Relaxed structures: Immm RbO(011) on I41/a AgTcO4(101)

5 cells of RbO(011) on 3 of AgTcO4(101), with [1-11] along [010]; the film is strained by +4.9% and −1.3% in the plane and −1.6% along its normal. The learned potential PET-MAD placed the film on the substrate, for up to three pairs of terminations. DFT then relaxed up to 6 Å on each side of the interface, with the rest of the substrate held and the rest of the film rigid, and the same atoms of each slab alone.

The interface (30 Ag, 160 O, 40 Rb and 30 Tc atoms), relaxed in r2SCAN+rVV10:
260
Lattice="5.2266 0 0 -2.6133 18.8742 0 0 0 53.76" pbc="T T F"
O 1.431 3.665 6.606
O -1.182 9.957 6.606
O 1.432 16.248 6.606
O 3.078 1.432 6.925
O 0.465 7.723 6.925
O 3.078 14.014 6.925
Ag -0.015 5.509 7.016
Ag 2.598 11.801 7.016
Ag -0.015 18.092 7.016
O 0.536 0.535 7.535
O 3.149 6.826 7.535
O 0.536 13.118 7.535
Tc 2.506 2.867 7.676
Tc -0.107 9.158 7.676
Tc 2.506 15.449 7.676
O 3.871 3.893 7.98
O 1.257 10.184 7.98
O -1.356 16.476 7.98
O 1.417 5.238 8.932
O -1.196 11.53 8.932
O 1.417 17.821 8.932
Tc 5.187 0.216 9.112
Tc 2.574 6.507 9.112
Tc -0.04 12.799 9.112
O 1.725 2.483 9.171
O -0.888 8.774 9.171
O 1.725 15.066 9.171
O 4.378 1.579 9.805
O 1.764 7.87 9.805
O -0.849 14.162 9.805
O 3.896 5.998 10.113
O 1.282 12.289 10.113
O -1.331 18.581 10.113
Ag -0.068 3.859 10.287
Ag 2.545 10.15 10.287
Ag -0.068 16.442 10.287
Ag 2.564 1.347 11.421
Ag -0.05 7.638 11.421
Ag 2.564 13.93 11.421
O 1.394 5.563 11.62
O -1.22 11.854 11.62
O 1.394 18.146 11.62
O 3.343 3.596 11.971
O 0.73 9.887 11.971
O -1.883 16.179 11.971
O 0.73 2.751 12.357
O 3.343 9.042 12.357
O 0.73 15.333 12.357
Tc 2.613 4.984 12.686
Tc 0 11.276 12.686
Tc 2.613 17.567 12.686
O 3.84 6.166 12.948
O 1.227 12.458 12.948
O -1.387 18.749 12.948
O 4 1.199 13.611
O 1.387 7.491 13.611
O -1.227 13.782 13.611
Tc 0 2.381 13.874
Tc 2.613 8.673 13.874
Tc 0 14.964 13.874
O 1.883 4.615 14.203
O -0.73 10.906 14.203
O 1.883 17.198 14.203
O 4.497 3.77 14.589
O 1.883 10.061 14.589
O -0.73 16.352 14.589
O 1.227 1.806 14.94
O 3.84 8.097 14.94
O 1.227 14.389 14.94
Ag 0 6.07 15.063
Ag 2.613 12.361 15.063
Ag 0 18.653 15.063
Ag 2.613 3.467 16.251
Ag 0 9.758 16.251
Ag 2.613 16.05 16.251
O 4 1.439 16.375
O 1.387 7.731 16.375
O -1.227 14.022 16.375
O 3.343 5.767 16.725
O 0.73 12.058 16.725
O -1.883 18.35 16.725
O 0.73 4.922 17.111
O 3.343 11.213 17.111
O 0.73 17.504 17.111
Tc 0 0.864 17.44
Tc 2.613 7.155 17.44
Tc 0 13.447 17.44
O 1.227 2.046 17.703
O 3.84 8.337 17.703
O 1.227 14.629 17.703
O 4 3.37 18.366
O 1.387 9.662 18.366
O -1.227 15.953 18.366
Tc 0 4.552 18.629
Tc 2.613 10.844 18.629
Tc 0 17.135 18.629
O 4.497 0.495 18.957
O 1.883 6.786 18.957
O -0.73 13.078 18.957
O -0.73 5.941 19.343
O 1.883 12.232 19.343
O -0.73 18.523 19.343
O 1.227 3.977 19.694
O -1.387 10.268 19.694
O 1.227 16.56 19.694
Ag 2.613 1.949 19.817
Ag 0 8.241 19.817
Ag 2.613 14.532 19.817
Ag 2.613 5.638 21.006
Ag 0 11.929 21.006
Ag 2.613 18.221 21.006
O 4 3.61 21.129
O 1.387 9.902 21.129
O -1.227 16.193 21.129
O 0.73 1.647 21.48
O 3.343 7.938 21.48
O 0.73 14.229 21.48
O 3.343 0.801 21.866
O 0.73 7.093 21.866
O 3.343 13.384 21.866
Tc 0 3.035 22.194
Tc 2.613 9.326 22.194
Tc 0 15.618 22.194
O 1.227 4.217 22.457
O -1.387 10.508 22.457
O 1.227 16.8 22.457
O 4 5.541 23.12
O 1.387 11.833 23.12
O -1.227 18.124 23.12
Tc 2.613 0.432 23.383
Tc 0 6.723 23.383
Tc 2.613 13.015 23.383
O 4.497 2.666 23.712
O 1.883 8.957 23.712
O -0.73 15.248 23.712
O 1.883 1.82 24.098
O -0.73 8.112 24.098
O 1.883 14.403 24.098
O 1.228 6.156 24.466
O -1.395 12.436 24.471
O 1.214 18.719 24.461
Ag 2.642 4.125 24.568
Ag 0.019 10.385 24.586
Ag 2.603 16.665 24.561
Ag 0.013 1.51 25.708
Ag 0.003 14.057 25.729
Ag 2.652 7.818 25.787
O 4.042 5.835 25.896
O 1.383 12.013 25.907
O -1.356 18.245 25.918
O 0.795 3.835 26.202
O 0.763 16.39 26.234
O 3.437 10.087 26.27
O 3.393 2.907 26.648
O 0.826 9.196 26.732
O -1.802 15.419 26.713
Tc 0.064 5.224 26.924
Tc -0.05 17.745 26.937
Tc 2.635 11.455 26.96
O 3.711 0.156 27.122
O 1.303 6.386 27.273
O -1.415 12.688 27.274
O 1.302 1.44 27.95
O 1.221 14.063 27.961
O 4.053 7.743 28.138
Tc 2.639 2.53 28.154
Tc 2.559 15.143 28.182
Tc 0.115 8.891 28.281
O 4.547 4.806 28.416
O 1.917 11.083 28.478
O -0.688 17.426 28.514
O 1.929 16.622 28.821
O 1.981 3.919 28.936
O -0.601 10.284 29.029
Ag 2.486 18.801 29.034
O 3.749 1.838 29.289
Ag -0.099 12.631 29.346
Ag 2.639 6.158 29.359
O 1.254 8.241 29.395
O -1.679 14.479 29.43
Rb 0.012 4.246 31
Rb 0.352 15.807 30.969
Rb 2.38 11.799 31.108
Rb 3.714 8.448 31.23
Rb 1.872 0.682 31.322
O 2.756 5.587 31.605
O -0.274 13.044 31.628
O -1.9 17.052 31.859
O 4.555 1.769 31.974
O 1.303 9.434 32.061
O 3.724 6.04 32.647
O 0.726 13.498 32.632
O -0.974 17.318 32.977
O 0.206 2.2 33.065
O 2.231 9.822 33.13
Rb -1.92 14.674 33.229
Rb 1.198 7.087 33.339
Rb 2.861 3.429 33.394
Rb -0.3 11.005 33.487
Rb 1.75 18.43 33.512
Rb 3.852 6.059 35.699
Rb 0.732 13.608 35.697
Rb -0.834 17.37 35.745
Rb 0.249 2.279 35.784
Rb 2.335 9.83 35.808
O 2.968 3.439 36.225
O 1.4 7.214 36.225
O -0.168 10.989 36.225
O -1.736 14.764 36.225
O 1.923 18.539 36.225
O 0.16 0.055 37.418
O 3.819 3.829 37.418
O 2.251 7.604 37.418
O 0.683 11.379 37.418
O -0.885 15.154 37.418
Rb 2.911 1.21 37.906
Rb 1.343 4.984 37.906
Rb -0.225 8.759 37.906
Rb 3.434 12.534 37.906
Rb 1.866 16.309 37.906
Rb 0.27 0.096 40.21
Rb 3.929 3.871 40.21
Rb 2.361 7.646 40.21
Rb 0.793 11.421 40.21
Rb -0.775 15.195 40.21
O 3.022 1.242 40.694
O 1.454 5.016 40.694
O -0.115 8.791 40.694
O -1.682 12.566 40.694
O 1.976 16.341 40.694
O 3.873 1.632 41.887
O 2.305 5.407 41.887
O 0.737 9.181 41.887
O -0.831 12.956 41.887
O 2.827 16.731 41.887
Rb 1.397 2.787 42.375
Rb -0.171 6.562 42.375
Rb 3.488 10.336 42.375
Rb 1.92 14.111 42.375
Rb 0.352 17.886 42.375
Rb 4.001 1.665 44.687
Rb 2.433 5.44 44.687
Rb 0.865 9.215 44.687
Rb -0.703 12.99 44.687
Rb -2.271 16.765 44.687
O 1.509 2.837 45.175
O -0.059 6.612 45.175
O 3.6 10.387 45.175
O 2.032 14.162 45.175
O 0.464 17.937 45.175
O 2.394 3.207 46.354
O 0.826 6.982 46.354
O -0.742 10.757 46.354
O 2.917 14.532 46.354
O 1.349 18.306 46.354
Rb 1.525 0.631 46.855
Rb -0.043 4.406 46.855
Rb 3.615 8.181 46.855
Rb 2.047 11.956 46.855
Rb 0.479 15.731 46.855

The strained slab of Immm RbO(011) alone (40 O and 40 Rb atoms), relaxed in r2SCAN+rVV10:
80
Lattice="5.2266 0 0 -2.6133 18.8742 0 0 0 28.8" pbc="T T F"
Rb 1.61 0.681 6.615
Rb 0.04 4.456 6.614
Rb 3.693 8.23 6.615
Rb 2.125 12.002 6.615
Rb 0.561 15.778 6.615
O 4.395 1.875 7.129
O 2.824 5.649 7.13
O 1.25 9.422 7.131
O -0.314 13.198 7.131
O -1.878 16.974 7.13
O 0.081 2.256 8.275
O 3.736 6.031 8.274
O 2.163 9.804 8.276
O 0.599 13.579 8.275
O -0.965 17.355 8.275
Rb 2.792 3.419 8.788
Rb 1.219 7.191 8.789
Rb -0.351 10.968 8.789
Rb -1.915 14.744 8.789
Rb 1.746 18.519 8.788
Rb 0.191 2.293 11.087
Rb 3.849 6.068 11.088
Rb 2.281 9.842 11.086
Rb 0.713 13.617 11.087
Rb -0.854 17.393 11.087
O 2.938 3.455 11.568
O 1.37 7.23 11.568
O -0.198 11.005 11.568
O -1.766 14.78 11.568
O 1.893 18.555 11.568
O 0.131 0.071 12.761
O 3.789 3.846 12.761
O 2.221 7.62 12.761
O 0.653 11.395 12.761
O -0.914 15.17 12.761
Rb 2.882 1.226 13.249
Rb 1.314 5.001 13.249
Rb -0.254 8.775 13.249
Rb 3.405 12.55 13.249
Rb 1.837 16.325 13.249
Rb 0.241 0.112 15.553
Rb 3.899 3.887 15.553
Rb 2.331 7.662 15.553
Rb 0.763 11.437 15.553
Rb -0.805 15.212 15.553
O 2.992 1.258 16.037
O 1.424 5.033 16.037
O -0.144 8.807 16.037
O -1.712 12.582 16.037
O 1.947 16.357 16.037
O 3.843 1.648 17.23
O 2.275 5.423 17.23
O 0.707 9.198 17.23
O -0.861 12.972 17.23
O 2.798 16.747 17.23
Rb 1.368 2.803 17.718
Rb -0.2 6.578 17.718
Rb 3.458 10.353 17.718
Rb 1.89 14.127 17.718
Rb 0.322 17.902 17.718
Rb 3.971 1.681 20.03
Rb 2.403 5.456 20.03
Rb 0.835 9.231 20.03
Rb -0.733 13.006 20.03
Rb -2.301 16.781 20.03
O 1.48 2.853 20.517
O -0.088 6.628 20.517
O 3.57 10.403 20.517
O 2.002 14.178 20.517
O 0.434 17.953 20.517
O 2.365 3.223 21.697
O 0.797 6.998 21.697
O -0.771 10.773 21.697
O 2.887 14.548 21.697
O 1.319 18.323 21.697
Rb 1.495 0.647 22.198
Rb -0.073 4.422 22.198
Rb 3.586 8.197 22.198
Rb 2.018 11.972 22.198
Rb 0.45 15.747 22.198

The interface (30 Ag, 160 O, 40 Rb and 30 Tc atoms), relaxed in r2SCAN+rVV10:
260
Lattice="5.2266 0 0 -2.6133 18.8742 0 0 0 57.6" pbc="T T F"
O 0.457 0.735 7.27
O 3.07 7.026 7.27
O 0.457 13.318 7.27
O 1.361 5.299 8.591
O -1.252 11.59 8.591
O 1.361 17.882 8.591
Tc 5.094 0.298 8.777
Tc 2.481 6.589 8.777
Tc -0.133 12.88 8.777
O 4.348 1.703 9.514
O 1.735 7.994 9.514
O -0.878 14.286 9.514
O 3.834 6.083 9.755
O 1.22 12.374 9.755
O -1.393 18.665 9.755
Ag -0.087 3.975 9.955
Ag 2.526 10.267 9.955
Ag -0.087 16.558 9.955
Ag 2.58 1.335 11.142
Ag -0.034 7.626 11.142
Ag 2.58 13.918 11.142
O 1.36 5.572 11.323
O -1.253 11.864 11.323
O 1.36 18.155 11.323
O 3.331 3.619 11.614
O 0.717 9.91 11.614
O -1.896 16.202 11.614
O 0.738 2.755 12.032
O 3.352 9.047 12.032
O 0.738 15.338 12.032
Tc 2.596 4.992 12.368
Tc -0.017 11.283 12.368
Tc 2.596 17.574 12.368
O 3.828 6.172 12.62
O 1.214 12.463 12.62
O -1.399 18.755 12.62
O 3.999 1.218 13.292
O 1.386 7.51 13.292
O -1.227 13.801 13.292
Tc 0.008 2.388 13.557
Tc 2.622 8.68 13.557
Tc 0.008 14.971 13.557
O 1.883 4.615 13.896
O -0.73 10.906 13.896
O 1.883 17.198 13.896
O 4.497 3.77 14.283
O 1.883 10.061 14.283
O -0.73 16.352 14.283
O 1.227 1.806 14.633
O 3.84 8.097 14.633
O 1.227 14.389 14.633
Ag 0 6.07 14.757
Ag 2.613 12.361 14.757
Ag 0 18.653 14.757
Ag 2.613 3.467 15.945
Ag 0 9.758 15.945
Ag 2.613 16.05 15.945
O 4 1.439 16.068
O 1.387 7.731 16.068
O -1.227 14.022 16.068
O 3.343 5.767 16.419
O 0.73 12.058 16.419
O -1.883 18.35 16.419
O 0.73 4.922 16.805
O 3.343 11.213 16.805
O 0.73 17.504 16.805
Tc 0 0.864 17.134
Tc 2.613 7.155 17.134
Tc 0 13.447 17.134
O 1.227 2.046 17.397
O 3.84 8.337 17.397
O 1.227 14.629 17.397
O 4 3.37 18.06
O 1.387 9.662 18.06
O -1.227 15.953 18.06
Tc 0 4.552 18.322
Tc 2.613 10.844 18.322
Tc 0 17.135 18.322
O 4.497 0.495 18.651
O 1.883 6.786 18.651
O -0.73 13.078 18.651
O -0.73 5.941 19.037
O 1.883 12.232 19.037
O -0.73 18.523 19.037
O 1.227 3.977 19.388
O -1.387 10.268 19.388
O 1.227 16.56 19.388
Ag 2.613 1.949 19.511
Ag 0 8.241 19.511
Ag 2.613 14.532 19.511
Ag 2.613 5.638 20.7
Ag 0 11.929 20.7
Ag 2.613 18.221 20.7
O 4 3.61 20.823
O 1.387 9.902 20.823
O -1.227 16.193 20.823
O 0.73 1.647 21.174
O 3.343 7.938 21.174
O 0.73 14.229 21.174
O 3.343 0.801 21.56
O 0.73 7.093 21.56
O 3.343 13.384 21.56
Tc 0 3.035 21.888
Tc 2.613 9.326 21.888
Tc 0 15.618 21.888
O 1.227 4.217 22.151
O -1.387 10.508 22.151
O 1.227 16.8 22.151
O 4 5.541 22.814
O 1.387 11.833 22.814
O -1.227 18.124 22.814
Tc 2.613 0.432 23.077
Tc 0 6.723 23.077
Tc 2.613 13.015 23.077
O 4.497 2.666 23.405
O 1.883 8.957 23.405
O -0.73 15.248 23.405
O 1.883 1.82 23.791
O -0.73 8.112 23.791
O 1.883 14.403 23.791
O 1.227 6.148 24.142
O -1.387 12.439 24.142
O 1.227 18.731 24.142
Ag 2.613 4.12 24.265
Ag 0 10.412 24.265
Ag 2.613 16.703 24.265
Ag 0 1.518 25.454
Ag 2.613 7.809 25.454
Ag 0 14.1 25.454
O 4 5.781 25.577
O 1.387 12.073 25.577
O -1.227 18.364 25.577
O 0.73 3.818 25.928
O 3.343 10.109 25.928
O 0.73 16.4 25.928
O -1.848 15.504 26.317
O 3.384 2.969 26.365
O 0.746 9.265 26.394
Tc 0.01 17.796 26.638
Tc -0.009 5.201 26.654
Tc 2.594 11.485 26.657
O 3.848 0.113 26.913
O 1.212 6.393 26.93
O -1.396 12.663 26.92
O 1.337 13.993 27.524
O 1.377 1.457 27.602
O 3.93 7.766 27.603
Tc 2.614 15.121 27.817
Tc 2.637 2.611 27.879
Tc -0.027 8.904 27.894
O 4.48 4.848 28.195
O 1.861 11.14 28.208
O -0.727 17.436 28.177
O 1.885 3.983 28.645
O 1.908 16.517 28.565
O -0.75 10.285 28.688
Ag 2.62 6.269 28.944
O -1.426 14.501 28.931
Ag -2.513 18.847 28.869
O 3.826 2.008 29.006
O 1.146 8.264 29.012
Ag -0.024 12.547 28.963
Ag 0.02 16.201 30.039
Ag 0.089 3.529 30.119
Ag 2.603 9.848 30.111
O 1.318 14.166 30.341
O 3.932 7.758 30.535
O 1.108 18.458 30.465
O 1.491 1.427 30.603
O 0.917 5.91 30.675
O 3.383 12.325 31.01
Tc 2.953 0.871 31.346
Tc 0.118 7.265 31.417
Tc 2.629 13.83 31.43
O -1.458 15.137 31.552
O 1.194 8.596 31.739
O 4.041 2.17 31.756
O 2.531 0.127 32.828
O -0.425 6.708 32.947
O 1.903 13.688 32.975
Rb 0.802 11.306 34.013
Rb 0.091 0.19 34.144
Rb 4.032 4.014 34.096
Rb -0.563 15.33 34.228
Rb 2.412 7.725 34.251
O 1.628 5.15 34.969
O -1.358 12.707 34.953
O 2.081 16.496 35.016
O 3.111 1.54 35.093
O -0.079 8.921 35.053
O 4.066 1.881 36.12
O 2.502 5.527 36.074
O 0.872 9.339 36.077
O -0.512 13.027 36.086
O -2.231 16.916 36.069
Rb 2.116 14.18 36.441
Rb -0.075 6.649 36.508
Rb 0.404 18.08 36.537
Rb 1.443 2.978 36.597
Rb 3.548 10.505 36.574
Rb 4.135 1.82 38.894
Rb 2.57 5.593 38.868
Rb 0.987 9.359 38.867
Rb -0.546 13.148 38.871
Rb -2.152 16.903 38.858
O 1.651 2.975 39.353
O 0.083 6.75 39.353
O 3.742 10.525 39.353
O 2.174 14.3 39.353
O 0.606 18.075 39.353
O 2.502 3.365 40.547
O 0.934 7.14 40.547
O -0.634 10.915 40.547
O 3.025 14.69 40.547
O 1.457 18.465 40.547
Rb 1.595 0.745 41.035
Rb 0.027 4.52 41.035
Rb 3.685 8.295 41.035
Rb 2.117 12.07 41.035
Rb 0.549 15.845 41.035
Rb 2.612 3.407 43.338
Rb 1.044 7.181 43.338
Rb -0.524 10.956 43.338
Rb 3.135 14.731 43.338
Rb 1.567 18.506 43.338
O 1.705 0.777 43.823
O 0.137 4.552 43.823
O 3.795 8.327 43.823
O 2.227 12.102 43.823
O 0.659 15.877 43.823
O 2.556 1.167 45.016
O 0.988 4.942 45.016
O -0.58 8.717 45.016
O 3.079 12.492 45.016
O 1.511 16.267 45.016
Rb 0.08 2.322 45.504
Rb 3.739 6.097 45.504
Rb 2.171 9.872 45.504
Rb 0.603 13.647 45.504
Rb -0.965 17.422 45.504
Rb 2.684 1.201 47.816
Rb 1.116 4.976 47.816
Rb -0.452 8.751 47.816
Rb 3.207 12.526 47.816
Rb 1.639 16.3 47.816
O 0.192 2.373 48.303
O 3.851 6.148 48.303
O 2.283 9.923 48.303
O 0.715 13.697 48.303
O -0.853 17.472 48.303
O 1.077 2.743 49.483
O -0.491 6.518 49.483
O 3.168 10.293 49.483
O 1.6 14.067 49.483
O 0.032 17.842 49.483
Rb 0.208 0.167 49.984
Rb 3.866 3.942 49.984
Rb 2.298 7.717 49.984
Rb 0.73 11.492 49.984
Rb -0.838 15.266 49.984
